Relaxed structures from a DFT study of a C dangling bond (backed by three Si) near the interface of SiO2 on the polar faces of 4H-SiC

They can include metastable forms and reference structures, such as a clean host or a free molecule. Learned potentials proposed many of the starting structures, and made any amorphous part.

A periodic cell (C91H7O63Si120, net moment 1 μB), relaxed in HSE06:
281
Lattice="11.0972 0 0 -0.4268 11.089 0 -0.8096 0.6209 25.9901" pbc="T T T"
C 4.057 4.633 0.511
C 3.169 7.623 0.635
C 7.962 1.047 0.742
C 4.934 1.633 0.657
C 0.969 5.296 0.725
C 6.154 6.862 0.711
C 8.269 9.031 0.709
C 10.85 0.116 0.776
C 1.886 2.379 0.771
C 10.012 3.05 0.801
C 7.029 3.889 0.788
C 9.18 6.064 0.811
C 5.304 9.817 0.79
C 2.32 10.564 0.768
C 0.184 8.297 0.964
Si 3.627 2.897 1.242
Si 2.749 5.851 1.177
Si 5.734 5.128 1.301
Si 4.876 8.085 1.34
Si 1.91 8.825 1.349
Si 7.031 10.327 1.28
Si 1.458 0.66 1.391
Si 6.595 2.175 1.361
Si 0.606 3.576 1.395
Si 8.734 4.317 1.399
Si -0.231 6.569 1.439
Si 7.852 7.32 1.356
Si 9.967 9.512 1.385
Si 4.035 11.044 1.37
Si 9.631 1.366 1.509
C 2.749 5.841 3.128
C 6.593 2.151 3.245
C 3.62 2.897 3.168
C 5.726 5.111 3.2
C 7.875 7.318 3.237
C 4.878 8.072 3.222
C 1.91 8.806 3.245
C 7.032 10.313 3.198
C 4.035 11.036 3.248
C 1.468 0.666 3.268
C 9.6 1.388 3.341
C 0.618 3.606 3.271
C 8.733 4.355 3.27
C -0.223 6.564 3.3
C 9.993 9.525 3.274
Si 5.308 3.386 3.847
Si 2.341 4.124 3.825
Si 4.446 6.34 3.826
Si 6.591 8.571 3.839
Si 6.17 0.429 3.867
Si 3.184 1.178 3.861
Si 0.21 1.893 3.927
Si 8.296 2.632 3.896
Si 10.443 4.838 3.899
Si 7.436 5.594 3.857
Si 1.497 7.07 3.853
Si 9.581 7.802 3.891
Si 3.611 9.308 3.873
Si 0.617 10.025 3.885
Si 8.72 10.753 3.908
C 5.312 3.38 5.746
C 2.343 4.124 5.735
C 7.441 5.595 5.747
C 4.452 6.343 5.729
C 1.493 7.072 5.748
C 6.589 8.565 5.737
C 6.169 0.416 5.757
C 3.183 1.172 5.762
C 0.2 1.895 5.798
C 8.295 2.631 5.774
C 10.442 4.846 5.775
C 9.584 7.806 5.772
C 3.608 9.304 5.764
C 0.621 10.028 5.777
C 8.721 10.754 5.785
Si 1.481 0.667 6.405
Si 9.578 1.395 6.388
Si 6.584 2.137 6.379
Si 3.612 2.892 6.388
Si 0.64 3.627 6.382
Si 8.726 4.36 6.374
Si 5.728 5.111 6.36
Si 2.762 5.843 6.383
Si -0.216 6.577 6.371
Si 7.864 7.327 6.362
Si 4.885 8.066 6.372
Si 1.907 8.797 6.39
Si 10.009 9.53 6.4
Si 7.013 10.277 6.398
Si 4.036 11.026 6.393
C 8.73 4.358 8.25
C 5.725 5.112 8.242
C -0.212 6.582 8.245
C 7.861 7.333 8.236
C 1.479 0.67 8.292
C 9.576 1.391 8.258
C 6.58 2.126 8.259
C 3.613 2.886 8.285
C 0.645 3.628 8.258
C 2.759 5.842 8.279
C 4.886 8.064 8.265
C 1.907 8.797 8.279
C 10.011 9.535 8.282
C 7.013 10.28 8.287
C 4.034 11.022 8.287
Si 10.04 3.106 8.848
Si 6.991 3.858 8.834
Si 9.162 6.116 8.823
Si 7.874 0.918 8.916
Si 4.882 1.652 8.94
Si 1.91 2.401 8.924
Si 4.033 4.609 8.916
Si 1.053 5.346 8.91
Si 6.164 6.832 8.887
Si 3.188 7.566 8.915
Si 0.198 8.301 8.9
Si 8.296 9.046 8.902
Si 5.308 9.784 8.922
Si 2.332 10.523 8.915
Si -0.664 11.267 8.907
C 10.053 3.093 10.707
C 6.982 3.848 10.683
C 9.162 6.121 10.669
C 7.877 0.923 10.823
C 1.907 2.41 10.828
C 4.038 4.609 10.821
C 1.051 5.342 10.817
C 6.165 6.831 10.782
C 3.193 7.568 10.819
C 0.194 8.295 10.788
C 8.295 9.046 10.794
C 5.308 9.784 10.824
C 2.327 10.524 10.802
C -0.669 11.275 10.796
C 4.879 1.651 10.866
Si 8.732 4.354 11.088
Si 1.471 0.676 11.405
Si 6.605 2.165 11.449
Si 5.771 5.093 11.385
Si -0.258 6.561 11.394
Si 7.881 7.299 11.384
Si 1.896 8.799 11.416
Si 10.013 9.542 11.392
Si 7.019 10.28 11.437
Si 9.586 1.426 11.452
Si 3.6 2.902 11.498
Si 0.603 3.622 11.455
Si 2.764 5.843 11.451
Si 4.901 8.06 11.462
Si 4.021 10.998 11.479
C 8.739 4.337 12.811
C 1.475 0.677 13.261
C 5.817 5.081 13.264
C -0.286 6.53 13.293
C 7.9 7.268 13.278
C 1.877 8.795 13.289
C 10.016 9.557 13.259
C 7.019 10.28 13.325
C 9.582 1.452 13.426
C 6.62 2.178 13.378
C 0.563 3.625 13.405
C 2.784 5.858 13.353
C 4.918 8.055 13.401
C 4.019 10.979 13.4
C 3.581 2.921 13.458
Si 10.193 4.791 13.84
Si 7.638 5.435 13.786
Si 9.595 7.813 13.84
Si 8.355 2.881 13.869
Si 4.555 6.297 13.917
Si 1.42 7.07 13.89
Si 0.617 10.045 13.879
Si 8.728 10.774 13.924
Si 6.168 0.43 13.963
Si 3.16 1.147 13.958
Si 0.224 1.872 13.989
Si 5.348 3.415 13.956
Si 2.245 4.196 14.037
Si 6.664 8.525 13.955
Si 3.554 9.214 14.03
C 8.719 4.406 15.127
H 1.26 7.142 15.337
O 4.792 6.161 15.544
O 9.539 7.942 15.47
O 0.669 10.213 15.523
O 6.061 0.446 15.579
O 2.949 1.026 15.587
O 0.425 1.655 15.648
O 5.511 3.63 15.586
O 6.992 8.56 15.585
O 3.324 8.938 15.647
O 8.735 10.511 15.554
O 1.988 4.486 15.653
Si 8.488 9.001 16.119
Si 1.526 0.542 16.214
H 8.702 4.446 16.212
Si 5.181 4.914 16.513
Si 6.214 0.752 17.142
H 10.393 1.768 17.084
Si 2.396 5.136 17.088
O 2.439 6.751 17.082
Si 3.071 8.246 17.107
O 7.445 1.776 17.324
O 3.874 4.571 17.396
O 6.264 5.277 17.648
O 4.881 1.466 17.739
O 8.75 8.945 17.686
O 4.526 8.191 17.793
O 1.219 11.491 17.814
O 10.012 1.551 17.944
O 6.058 10.409 17.86
O 2.073 9.096 18.057
O 1.503 4.592 18.321
Si 8.602 2.16 18.383
O 8.708 3.781 18.506
Si 5.57 9.073 18.637
O 8.941 6.481 18.706
Si 8.384 7.989 18.931
Si 1.473 10.319 18.933
O 6.774 8.076 19.037
Si 4.545 2.22 19.137
Si 5.87 5.039 19.242
O 2.985 2.611 19.272
O 5.474 3.488 19.41
Si 8.687 5.075 19.481
Si 1.881 3.717 19.646
H 4.821 5.938 19.713
O 0.067 10.019 19.656
O 8.172 1.464 19.778
O 4.86 9.559 19.988
O 7.212 5.231 20.126
O 0.526 3.013 20.183
O 2.509 10.659 20.152
O 4.954 1.166 20.28
O 9.044 8.595 20.258
O 9.778 4.852 20.643
Si 4.055 10.769 20.666
Si 10.089 9.688 20.814
O 2.431 4.664 20.869
Si 8.674 1.165 21.277
Si -0.516 3.6 21.287
O 9.245 10.977 21.307
O 9.544 2.46 21.733
O 1.055 6.702 21.768
O -0.243 9.012 22.072
O 7.35 0.939 22.204
Si 1.654 5.249 22.173
O 4.518 10.686 22.216
O 0.413 4.219 22.482
Si 0.193 7.637 22.771
Si 5.626 11.529 23.063
O 9.973 6.785 23.219
O 2.536 5.492 23.508
O 5.227 1.567 23.843
O 8.832 4.458 24.126
O 1.145 7.917 24.053
O 4.123 3.7 24.242
O 9.753 2.027 24.337
O 5.074 5.995 24.325
O 3.931 8.185 24.286
O 6.675 8.245 24.303
O 2.381 10.117 24.349
O 6.169 10.65 24.292
O 0.002 11.256 24.349
O 2.631 1.583 24.381
O 8.714 10.373 24.359
Si 9.593 5.874 24.488
Si 3.679 5.173 24.614
Si 4.083 2.203 24.761
Si 5.314 7.516 24.835
Si 2.435 8.563 24.776
Si 7.316 9.673 24.845
Si 1.5 11.323 24.916
Si 9.634 11.624 24.905
Si 8.796 3.119 25.067
O -0.097 5.655 25.307
O 7.444 2.145 25.358
O 8.557 6.761 25.371
H 0.994 3.008 25.667
H 6.25 4.497 25.684
H 4.465 10.448 25.688

A periodic cell (C91H7O63Si120, charge -1), relaxed in HSE06:
281
Lattice="11.0972 0 0 -0.4268 11.089 0 -0.8096 0.6209 25.9901" pbc="T T T"
C 4.06 4.637 0.514
C 3.167 7.628 0.645
C 7.965 1.05 0.747
C 4.938 1.634 0.664
C 0.966 5.31 0.737
C 6.157 6.868 0.718
C 8.279 9.038 0.715
C 10.853 0.113 0.784
C 1.886 2.386 0.777
C 10.013 3.055 0.805
C 7.036 3.896 0.798
C 9.186 6.069 0.82
C 0.187 8.305 0.807
C 5.306 9.82 0.799
C 2.317 10.563 0.773
Si 3.627 2.9 1.242
Si 2.745 5.862 1.174
Si 5.738 5.135 1.302
Si 4.868 8.089 1.343
Si 1.83 8.805 1.322
Si 7.042 10.325 1.281
Si 1.458 0.659 1.388
Si 6.6 2.179 1.364
Si 0.606 3.592 1.394
Si 8.744 4.33 1.41
Si -0.209 6.66 1.399
Si 7.863 7.328 1.354
Si 10.034 9.46 1.361
Si 4.027 11.04 1.371
Si 9.64 1.36 1.508
C 2.75 5.846 3.131
C 3.621 2.901 3.172
C 5.727 5.115 3.205
C 7.877 7.323 3.241
C 4.88 8.075 3.229
C 1.918 8.812 3.245
C 7.034 10.316 3.203
C 1.469 0.67 3.271
C 9.601 1.391 3.345
C 6.594 2.154 3.25
C 0.619 3.61 3.275
C 8.734 4.356 3.281
C -0.227 6.565 3.289
C 9.991 9.533 3.275
C 4.036 11.039 3.253
Si 5.309 3.39 3.845
Si 2.34 4.131 3.82
Si 4.444 6.346 3.823
Si 1.488 7.081 3.839
Si 6.594 8.574 3.835
Si 6.17 0.43 3.863
Si 3.183 1.179 3.857
Si 0.211 1.896 3.922
Si 8.3 2.635 3.895
Si 10.447 4.854 3.891
Si 7.44 5.6 3.855
Si 9.591 7.809 3.88
Si 3.602 9.308 3.867
Si 0.617 10.019 3.874
Si 8.729 10.75 3.903
C 5.312 3.383 5.749
C 2.344 4.127 5.737
C 4.453 6.346 5.732
C 1.494 7.074 5.748
C 6.591 8.568 5.74
C 6.169 0.419 5.76
C 3.184 1.175 5.765
C 0.201 1.898 5.801
C 8.296 2.633 5.779
C 10.443 4.849 5.777
C 7.442 5.598 5.751
C 9.585 7.808 5.773
C 3.611 9.307 5.769
C 0.622 10.031 5.779
C 8.721 10.759 5.789
Si 1.481 0.668 6.399
Si 9.578 1.396 6.384
Si 6.585 2.139 6.375
Si 3.612 2.894 6.383
Si 0.64 3.63 6.377
Si 8.729 4.363 6.369
Si 5.729 5.114 6.356
Si 2.761 5.848 6.376
Si -0.215 6.58 6.363
Si 7.867 7.331 6.357
Si 4.886 8.07 6.367
Si 1.908 8.799 6.382
Si 10.011 9.533 6.392
Si 7.015 10.28 6.394
Si 4.037 11.027 6.388
C 5.726 5.114 8.244
C -0.211 6.584 8.246
C 7.862 7.335 8.238
C 1.48 0.673 8.294
C 9.577 1.394 8.26
C 6.581 2.128 8.262
C 3.614 2.888 8.287
C 0.646 3.63 8.26
C 8.731 4.36 8.253
C 2.76 5.844 8.28
C 4.887 8.066 8.268
C 1.908 8.799 8.28
C 10.012 9.538 8.284
C 7.013 10.282 8.29
C 4.035 11.024 8.29
Si 10.041 3.108 8.845
Si 6.992 3.86 8.832
Si 9.164 6.118 8.82
Si 7.874 0.92 8.912
Si 4.882 1.654 8.937
Si 1.91 2.403 8.921
Si 4.034 4.611 8.913
Si 1.053 5.349 8.905
Si 6.165 6.834 8.884
Si 3.189 7.568 8.911
Si 0.199 8.303 8.896
Si 8.297 9.048 8.899
Si 5.308 9.786 8.919
Si 2.332 10.524 8.912
Si -0.664 11.268 8.904
C 10.053 3.095 10.708
C 6.982 3.849 10.684
C 9.163 6.122 10.67
C 7.878 0.924 10.825
C 1.908 2.411 10.829
C 4.038 4.61 10.822
C 1.052 5.343 10.818
C 6.165 6.832 10.784
C 3.193 7.569 10.82
C 0.194 8.296 10.789
C 8.295 9.047 10.796
C 5.308 9.786 10.826
C 2.327 10.526 10.803
C -0.668 11.276 10.798
C 4.88 1.652 10.868
Si 8.732 4.356 11.086
Si 1.472 0.677 11.404
Si 9.587 1.427 11.449
Si 6.605 2.166 11.446
Si 5.771 5.094 11.383
Si 2.764 5.844 11.448
Si -0.257 6.562 11.39
Si 7.882 7.3 11.382
Si 1.897 8.8 11.414
Si 10.013 9.543 11.39
Si 7.02 10.281 11.436
Si 3.6 2.903 11.496
Si 0.604 3.622 11.452
Si 4.901 8.061 11.459
Si 4.021 10.999 11.477
C 8.739 4.338 12.811
C 1.475 0.678 13.263
C 5.817 5.081 13.265
C -0.285 6.531 13.293
C 7.901 7.268 13.278
C 1.878 8.796 13.29
C 10.016 9.557 13.261
C 7.019 10.28 13.326
C 9.582 1.452 13.429
C 6.62 2.178 13.38
C 0.563 3.625 13.407
C 2.784 5.859 13.354
C 4.918 8.055 13.403
C 4.019 10.98 13.403
C 3.581 2.922 13.461
Si 10.193 4.792 13.839
Si 7.638 5.436 13.785
Si 9.596 7.813 13.839
Si 8.355 2.881 13.869
Si 4.555 6.297 13.916
Si 1.42 7.071 13.888
Si 0.617 10.045 13.878
Si 8.729 10.773 13.926
Si 6.169 0.43 13.963
Si 3.159 1.147 13.959
Si 0.224 1.872 13.989
Si 5.348 3.415 13.956
Si 2.245 4.197 14.037
Si 6.664 8.525 13.954
Si 3.555 9.214 14.03
C 8.719 4.407 15.127
H 1.261 7.142 15.336
O 4.791 6.161 15.545
O 9.539 7.939 15.47
O 0.667 10.212 15.524
O 6.064 0.445 15.581
O 2.948 1.025 15.59
O 5.51 3.629 15.587
O 6.992 8.557 15.585
O 3.325 8.938 15.649
O 8.735 10.507 15.556
O 0.425 1.655 15.651
O 1.988 4.486 15.653
Si 8.487 8.996 16.12
Si 1.524 0.54 16.216
H 8.702 4.446 16.212
Si 5.18 4.913 16.513
Si 6.212 0.749 17.145
H 10.385 1.766 17.086
Si 2.394 5.135 17.089
O 2.439 6.749 17.084
Si 3.071 8.245 17.109
O 7.441 1.772 17.332
O 3.873 4.571 17.396
O 6.262 5.276 17.65
O 4.876 1.46 17.738
O 8.747 8.933 17.687
O 4.527 8.187 17.795
O 1.217 11.485 17.816
O 10.007 1.541 17.945
O 6.056 10.405 17.861
O 2.074 9.094 18.059
O 1.5 4.59 18.319
Si 8.599 2.15 18.394
O 8.705 3.772 18.514
Si 5.568 9.07 18.642
O 8.935 6.47 18.711
Si 8.384 7.981 18.936
Si 1.471 10.314 18.938
O 6.773 8.073 19.04
Si 4.538 2.214 19.137
Si 5.866 5.033 19.244
O 2.978 2.607 19.265
O 5.469 3.482 19.404
Si 8.685 5.065 19.492
Si 1.875 3.713 19.648
H 4.817 5.932 19.714
O 0.065 10.009 19.656
O 8.17 1.451 19.785
O 4.854 9.557 19.989
O 7.207 5.222 20.13
O 0.518 3.01 20.176
O 2.507 10.657 20.154
O 4.948 1.162 20.277
O 9.047 8.585 20.258
O 9.773 4.84 20.653
Si 4.053 10.766 20.677
Si 10.093 9.674 20.825
O 2.429 4.657 20.866
Si 8.671 1.15 21.289
Si -0.516 3.588 21.298
O 9.244 10.964 21.301
O 9.544 2.445 21.73
O 1.031 6.676 21.759
O -0.235 8.996 22.071
O 7.344 0.925 22.203
Si 1.653 5.239 22.178
O 4.518 10.684 22.22
O 0.423 4.195 22.483
Si 0.194 7.621 22.785
Si 5.624 11.524 23.081
O 9.967 6.784 23.231
O 2.546 5.479 23.5
O 5.226 1.576 23.835
O 1.191 7.884 24.023
O 8.857 4.441 24.108
O 4.129 3.701 24.249
O 9.748 2.018 24.345
O 5.071 6.005 24.324
O 3.938 8.201 24.298
O 6.676 8.254 24.301
O 2.365 10.112 24.348
O 8.692 10.402 24.329
O 6.158 10.647 24.307
O 0.005 11.287 24.323
O 2.64 1.575 24.385
Si 9.581 5.872 24.504
Si 3.684 5.175 24.622
Si 4.085 2.203 24.771
Si 5.318 7.526 24.844
Si 2.433 8.564 24.793
Si 7.325 9.678 24.856
Si 1.49 11.32 24.926
Si 9.64 11.611 24.916
Si 8.803 3.118 25.071
O -0.106 5.67 25.314
O 7.439 2.155 25.361
O 8.484 6.689 25.37
H 0.994 3.013 25.673
H 6.262 4.505 25.695
H 4.464 10.448 25.697

A periodic cell (C91H7O63Si120, charge +1), relaxed in HSE06:
281
Lattice="11.0972 0 0 -0.4268 11.089 0 -0.8096 0.6209 25.9901" pbc="T T T"
C 4.056 4.632 0.507
C 3.168 7.619 0.628
C 7.962 1.046 0.734
C 4.933 1.634 0.651
C 0.974 5.292 0.713
C 6.152 6.859 0.705
C 8.265 9.023 0.704
C 10.851 0.117 0.771
C 1.887 2.377 0.764
C 10.012 3.049 0.795
C 7.027 3.887 0.779
C 9.177 6.065 0.805
C 5.303 9.815 0.78
C 2.321 10.567 0.764
C 0.189 8.299 1.141
Si 3.628 2.896 1.24
Si 2.755 5.844 1.178
Si 5.731 5.124 1.298
Si 4.883 8.084 1.336
Si 7.026 10.331 1.274
Si 1.459 0.663 1.393
Si 6.593 2.174 1.357
Si 0.605 3.568 1.391
Si 8.728 4.309 1.391
Si 7.845 7.315 1.356
Si 1.964 8.84 1.355
Si 9.926 9.546 1.391
Si 4.044 11.05 1.367
Si 9.625 1.371 1.506
Si -0.243 6.514 1.46
C 2.748 5.84 3.124
C 6.592 2.149 3.239
C 3.619 2.895 3.163
C 5.725 5.109 3.195
C 7.874 7.315 3.233
C 4.877 8.069 3.215
C 7.031 10.311 3.19
C 4.034 11.035 3.241
C 1.468 0.664 3.265
C 9.6 1.387 3.336
C 0.619 3.603 3.264
C 8.732 4.354 3.261
C -0.22 6.569 3.317
C 1.893 8.798 3.255
C 10.004 9.513 3.284
Si 5.307 3.385 3.849
Si 2.342 4.12 3.828
Si 4.448 6.337 3.828
Si 6.591 8.57 3.841
Si 6.17 0.43 3.868
Si 3.186 1.179 3.864
Si 0.209 1.892 3.93
Si 8.292 2.631 3.896
Si 10.437 4.818 3.902
Si 7.432 5.59 3.86
Si 1.505 7.058 3.868
Si 9.569 7.795 3.904
Si 3.626 9.311 3.873
Si 0.619 10.034 3.899
Si 8.709 10.762 3.908
C 5.311 3.378 5.742
C 2.343 4.123 5.732
C 7.439 5.593 5.744
C 4.452 6.34 5.725
C 6.588 8.563 5.732
C 6.169 0.414 5.752
C 3.183 1.171 5.759
C 0.201 1.895 5.795
C 8.295 2.629 5.769
C 10.441 4.847 5.771
C 1.493 7.07 5.751
C 9.583 7.804 5.774
C 3.604 9.301 5.758
C 0.62 10.028 5.78
C 8.723 10.75 5.779
Si 1.483 0.67 6.412
Si 9.579 1.396 6.391
Si 6.583 2.135 6.382
Si 3.613 2.891 6.392
Si 0.643 3.625 6.387
Si 8.722 4.359 6.378
Si 5.727 5.108 6.364
Si 2.764 5.839 6.39
Si -0.217 6.574 6.379
Si 7.859 7.324 6.368
Si 4.884 8.061 6.375
Si 1.907 8.796 6.398
Si 10.008 9.53 6.408
Si 7.01 10.274 6.401
Si 4.036 11.027 6.396
C 8.73 4.357 8.246
C 5.725 5.111 8.24
C -0.212 6.581 8.245
C 7.86 7.332 8.235
C 1.479 0.67 8.292
C 9.576 1.389 8.255
C 6.58 2.125 8.257
C 3.613 2.885 8.283
C 0.645 3.628 8.256
C 2.759 5.84 8.278
C 4.885 8.064 8.261
C 1.907 8.796 8.278
C 10.01 9.534 8.282
C 7.013 10.279 8.284
C 4.034 11.02 8.284
Si 6.99 3.857 8.837
Si 9.161 6.114 8.827
Si 7.873 0.918 8.919
Si 4.882 1.652 8.944
Si 1.91 2.401 8.929
Si 10.04 3.105 8.851
Si 4.034 4.607 8.921
Si 1.053 5.345 8.915
Si 6.162 6.83 8.891
Si 3.188 7.564 8.92
Si 0.197 8.3 8.906
Si 8.295 9.045 8.907
Si 5.307 9.783 8.925
Si 2.332 10.523 8.92
Si -0.665 11.266 8.912
C 10.052 3.093 10.705
C 6.982 3.847 10.681
C 9.162 6.121 10.669
C 7.877 0.923 10.822
C 1.907 2.41 10.827
C 4.037 4.608 10.82
C 1.051 5.342 10.817
C 6.164 6.83 10.781
C 3.192 7.567 10.818
C 0.193 8.294 10.788
C 8.294 9.045 10.794
C 5.308 9.784 10.822
C 2.327 10.524 10.801
C -0.669 11.274 10.796
C 4.879 1.65 10.865
Si 8.731 4.354 11.092
Si 1.471 0.675 11.409
Si 5.771 5.092 11.389
Si -0.259 6.56 11.399
Si 7.881 7.298 11.389
Si 1.896 8.799 11.42
Si 10.013 9.542 11.396
Si 7.019 10.28 11.441
Si 9.586 1.426 11.456
Si 6.605 2.164 11.452
Si 3.6 2.901 11.503
Si 0.602 3.621 11.459
Si 2.764 5.843 11.455
Si 4.901 8.06 11.466
Si 4.021 10.998 11.482
C 8.739 4.337 12.812
C 1.475 0.677 13.261
C 5.817 5.081 13.264
C -0.286 6.53 13.294
C 7.9 7.268 13.279
C 1.877 8.795 13.289
C 10.015 9.557 13.26
C 7.018 10.28 13.325
C 9.582 1.452 13.425
C 6.62 2.178 13.378
C 0.562 3.625 13.406
C 2.784 5.858 13.354
C 4.918 8.055 13.402
C 4.018 10.979 13.4
C 3.581 2.921 13.458
Si 10.192 4.791 13.843
Si 7.638 5.435 13.79
Si 9.595 7.813 13.844
Si 8.355 2.881 13.872
Si 4.555 6.297 13.92
Si 1.421 7.071 13.893
Si 0.617 10.046 13.882
Si 8.728 10.774 13.927
Si 6.168 0.43 13.966
Si 3.16 1.147 13.96
Si 0.224 1.872 13.991
Si 5.348 3.415 13.959
Si 2.244 4.196 14.041
Si 6.664 8.526 13.959
Si 3.554 9.213 14.034
C 8.719 4.406 15.128
H 1.263 7.142 15.34
O 4.792 6.16 15.546
O 9.539 7.944 15.472
O 0.669 10.214 15.524
O 6.059 0.448 15.58
O 2.95 1.027 15.588
O 0.426 1.657 15.648
O 5.511 3.63 15.586
O 6.994 8.562 15.586
O 3.322 8.936 15.647
O 8.736 10.513 15.554
O 1.988 4.486 15.653
Si 8.489 9.004 16.122
Si 1.527 0.544 16.215
H 8.701 4.447 16.213
Si 5.181 4.913 16.516
Si 6.215 0.754 17.145
H 10.396 1.769 17.09
Si 2.395 5.136 17.09
O 2.439 6.75 17.084
Si 3.07 8.246 17.11
O 7.446 1.779 17.322
O 3.874 4.569 17.398
O 4.883 1.466 17.747
O 6.264 5.278 17.65
O 8.752 8.951 17.689
O 4.526 8.193 17.795
O 1.22 11.495 17.815
O 10.014 1.553 17.949
O 6.061 10.411 17.86
O 2.072 9.097 18.058
O 1.503 4.591 18.324
Si 8.603 2.165 18.379
O 8.71 3.786 18.504
Si 5.572 9.073 18.635
O 8.945 6.487 18.707
Si 8.385 7.993 18.931
Si 1.475 10.322 18.931
O 6.775 8.076 19.038
Si 4.549 2.223 19.142
Si 5.87 5.043 19.245
O 2.988 2.61 19.281
O 5.476 3.49 19.417
Si 8.687 5.08 19.478
Si 1.883 3.716 19.646
H 4.821 5.94 19.717
O 0.068 10.027 19.658
O 8.171 1.472 19.778
O 4.865 9.561 19.99
O 7.214 5.236 20.128
O 0.529 3.014 20.191
O 2.509 10.66 20.154
O 4.956 1.169 20.29
O 9.043 8.602 20.261
O 9.778 4.859 20.643
Si 4.056 10.769 20.66
Si 10.085 9.698 20.808
O 2.43 4.667 20.873
Si 8.675 1.175 21.273
Si -0.518 3.607 21.284
O 9.245 10.985 21.315
O 9.542 2.468 21.74
O 1.066 6.717 21.773
O -0.248 9.026 22.075
O 7.355 0.945 22.21
Si 1.651 5.255 22.168
O 4.517 10.683 22.218
O 0.405 4.234 22.485
Si 0.19 7.648 22.759
Si 5.627 11.529 23.051
O 9.975 6.79 23.214
O 2.528 5.501 23.513
O 5.229 1.559 23.852
O 8.818 4.469 24.135
O 1.119 7.933 24.07
O 4.12 3.699 24.236
O 9.758 2.031 24.336
O 5.077 5.988 24.324
O 3.927 8.174 24.282
O 6.678 8.236 24.305
O 2.392 10.118 24.35
O 6.174 10.648 24.287
O 2.625 1.587 24.381
O 8.725 10.358 24.371
O 0.001 11.239 24.36
Si 9.6 5.876 24.476
Si 3.675 5.172 24.603
Si 4.083 2.203 24.752
Si 5.313 7.509 24.826
Si 2.433 8.561 24.761
Si 7.313 9.668 24.831
Si 1.506 11.324 24.905
Si 9.631 11.627 24.893
Si 8.793 3.121 25.059
O -0.093 5.644 25.303
O 7.447 2.141 25.352
O 8.599 6.795 25.375
H 0.994 3.004 25.661
H 6.243 4.493 25.675
H 4.467 10.448 25.678
